Relaxed surfaces of C9Ta6Mo6Zn2Mg4 (C2/m)

Miller indices refer to the conventional cell with roughly a = 5.4 Å, b = 9.3 Å, c = 14.7 Å, beta = 83.6°. A slab's termination, or an adsorbate's site, needn't be the most stable one. Unless it was free, the lattice is the bulk crystal's, which may come from another functional.

A (001) slab (9 C, 4 Mg, 6 Mo, 6 Ta and 2 Zn atoms), relaxed in r2SCAN:
27
Lattice="5.3786 0 0 2.6893 4.6681 0 0 0 26.976" pbc="T T F"
Mg 4.486 1.555 7.448
Mg 1.796 3.113 7.448
Zn 1.794 0 7.677
Mo 0.009 0 9.802
Mo 2.687 1.549 9.801
Mo 5.376 3.119 9.801
C 3.588 0 10.858
C 0.897 1.557 10.858
C 3.587 3.111 10.858
Ta 1.793 0 12.142
Ta 4.483 1.556 12.136
Ta 1.793 3.112 12.136
C 0 0 13.488
C 2.689 1.556 13.488
C 5.379 3.112 13.488
Ta 3.585 0 14.834
Ta 6.275 1.556 14.84
Ta 3.585 3.112 14.84
C 1.791 0 16.118
C 4.481 1.557 16.118
C 1.792 3.111 16.118
Mo 5.369 0 17.174
Mo 2.692 1.549 17.175
Mo 5.381 3.119 17.175
Zn 3.584 0 19.299
Mg 6.271 1.555 19.528
Mg 3.582 3.113 19.528

A (001) slab with C added as an adsorbate (10 C, 4 Mg, 6 Mo, 6 Ta and 2 Zn atoms), relaxed in r2SCAN with the first 21 atoms held:
28
Lattice="5.3786 0 0 2.6893 4.6681 0 0 0 26.976" pbc="T T F"
Mg 4.486 1.555 6.198
Mg 1.796 3.113 6.198
Zn 1.794 0 6.427
Mo 0.009 0 8.552
Mo 2.687 1.549 8.551
Mo 5.376 3.119 8.551
C 3.588 0 9.608
C 0.897 1.557 9.608
C 3.587 3.111 9.608
Ta 1.793 0 10.892
Ta 4.483 1.556 10.886
Ta 1.793 3.112 10.886
C 0 0 12.238
C 2.689 1.556 12.238
C 5.379 3.112 12.238
Ta 3.585 0 13.584
Ta 6.275 1.556 13.59
Ta 3.585 3.112 13.59
C 1.791 0 14.868
C 4.481 1.557 14.868
C 1.792 3.111 14.868
Mo 0.003 0.003 15.894
Mo 2.687 1.561 15.893
Mo 5.383 3.121 16.11
C 5.432 3.202 18.044
Zn 3.715 0.236 18.072
Mg 0.912 1.289 18.311
Mg 3.344 2.997 18.31

A (001) slab with C added as an adsorbate (10 C, 4 Mg, 6 Mo, 6 Ta and 2 Zn atoms), relaxed in r2SCAN with the first 21 atoms held:
28
Lattice="5.3786 0 0 2.6893 4.6681 0 0 0 26.976" pbc="T T F"
Mg 4.486 1.555 6.198
Mg 1.796 3.113 6.198
Zn 1.794 0 6.427
Mo 0.009 0 8.552
Mo 2.687 1.549 8.551
Mo 5.376 3.119 8.551
C 3.588 0 9.608
C 0.897 1.557 9.608
C 3.587 3.111 9.608
Ta 1.793 0 10.892
Ta 4.483 1.556 10.886
Ta 1.793 3.112 10.886
C 0 0 12.238
C 2.689 1.556 12.238
C 5.379 3.112 12.238
Ta 3.585 0 13.584
Ta 6.275 1.556 13.59
Ta 3.585 3.112 13.59
C 1.791 0 14.868
C 4.481 1.557 14.868
C 1.792 3.111 14.868
Mo 5.328 0.081 15.985
Mo 2.782 1.553 15.986
Mo 5.337 3.042 15.979
C 4.483 1.563 17.425
Zn 6.265 4.647 18.347
Mg 6.346 1.74 18.497
Mg 3.709 3.269 18.497

A (001) slab with O added as an adsorbate (9 C, 4 Mg, 6 Mo, 1 O, 6 Ta and 2 Zn atoms), relaxed in r2SCAN with the first 21 atoms held:
28
Lattice="5.3786 0 0 2.6893 4.6681 0 0 0 26.976" pbc="T T F"
Mg 4.486 1.555 6.198
Mg 1.796 3.113 6.198
Zn 1.794 0 6.427
Mo 0.009 0 8.552
Mo 2.687 1.549 8.551
Mo 5.376 3.119 8.551
C 3.588 0 9.608
C 0.897 1.557 9.608
C 3.587 3.111 9.608
Ta 1.793 0 10.892
Ta 4.483 1.556 10.886
Ta 1.793 3.112 10.886
C 0 0 12.238
C 2.689 1.556 12.238
C 5.379 3.112 12.238
Ta 3.585 0 13.584
Ta 6.275 1.556 13.59
Ta 3.585 3.112 13.59
C 1.791 0 14.868
C 4.481 1.557 14.868
C 1.792 3.111 14.868
Mo 2.692 1.55 15.905
Mo 5.382 3.118 15.905
Mo 5.364 0 15.978
Zn 6.058 4.666 18.068
O 8.028 4.667 18.209
Mg 0.996 1.62 18.286
Mg 3.685 3.046 18.286

A (001) slab (9 C, 4 Mg, 6 Mo, 6 Ta and 2 Zn atoms), relaxed in HSE06+D4 with the first 21 atoms held:
27
Lattice="5.3786 0 0 2.6893 4.6681 0 0 0 26.976" pbc="T T F"
Mg 4.486 1.555 6.198
Mg 1.796 3.113 6.198
Zn 1.794 0 6.427
Mo 0.009 0 8.552
Mo 2.687 1.549 8.551
Mo 5.376 3.119 8.551
C 3.588 0 9.608
C 0.897 1.557 9.608
C 3.587 3.111 9.608
Ta 1.793 0 10.892
Ta 4.483 1.556 10.886
Ta 1.793 3.112 10.886
C 0 0 12.238
C 2.689 1.556 12.238
C 5.379 3.112 12.238
Ta 3.585 0 13.584
Ta 6.275 1.556 13.59
Ta 3.585 3.112 13.59
C 1.791 0 14.868
C 4.481 1.557 14.868
C 1.792 3.111 14.868
Mo 5.371 0 15.887
Mo 2.691 1.551 15.888
Mo 5.38 3.117 15.888
Zn 3.584 0 17.99
Mg 6.27 1.553 18.198
Mg 3.58 3.115 18.198

A (001) slab with O added as an adsorbate (9 C, 4 Mg, 6 Mo, 1 O, 6 Ta and 2 Zn atoms), relaxed in HSE06+D4 with the first 21 atoms held:
28
Lattice="5.3786 0 0 2.6893 4.6681 0 0 0 26.976" pbc="T T F"
Mg 4.486 1.555 6.198
Mg 1.796 3.113 6.198
Zn 1.794 0 6.427
Mo 0.009 0 8.552
Mo 2.687 1.549 8.551
Mo 5.376 3.119 8.551
C 3.588 0 9.608
C 0.897 1.557 9.608
C 3.587 3.111 9.608
Ta 1.793 0 10.892
Ta 4.483 1.556 10.886
Ta 1.793 3.112 10.886
C 0 0 12.238
C 2.689 1.556 12.238
C 5.379 3.112 12.238
Ta 3.585 0 13.584
Ta 6.275 1.556 13.59
Ta 3.585 3.112 13.59
C 1.791 0 14.868
C 4.481 1.557 14.868
C 1.792 3.111 14.868
Mo 5.369 0 15.934
Mo 2.69 1.551 15.879
Mo 5.379 3.117 15.879
Zn 3.381 0 17.998
Mg 0.965 1.627 18.194
Mg 3.656 3.039 18.195
O 8.029 4.666 18.18
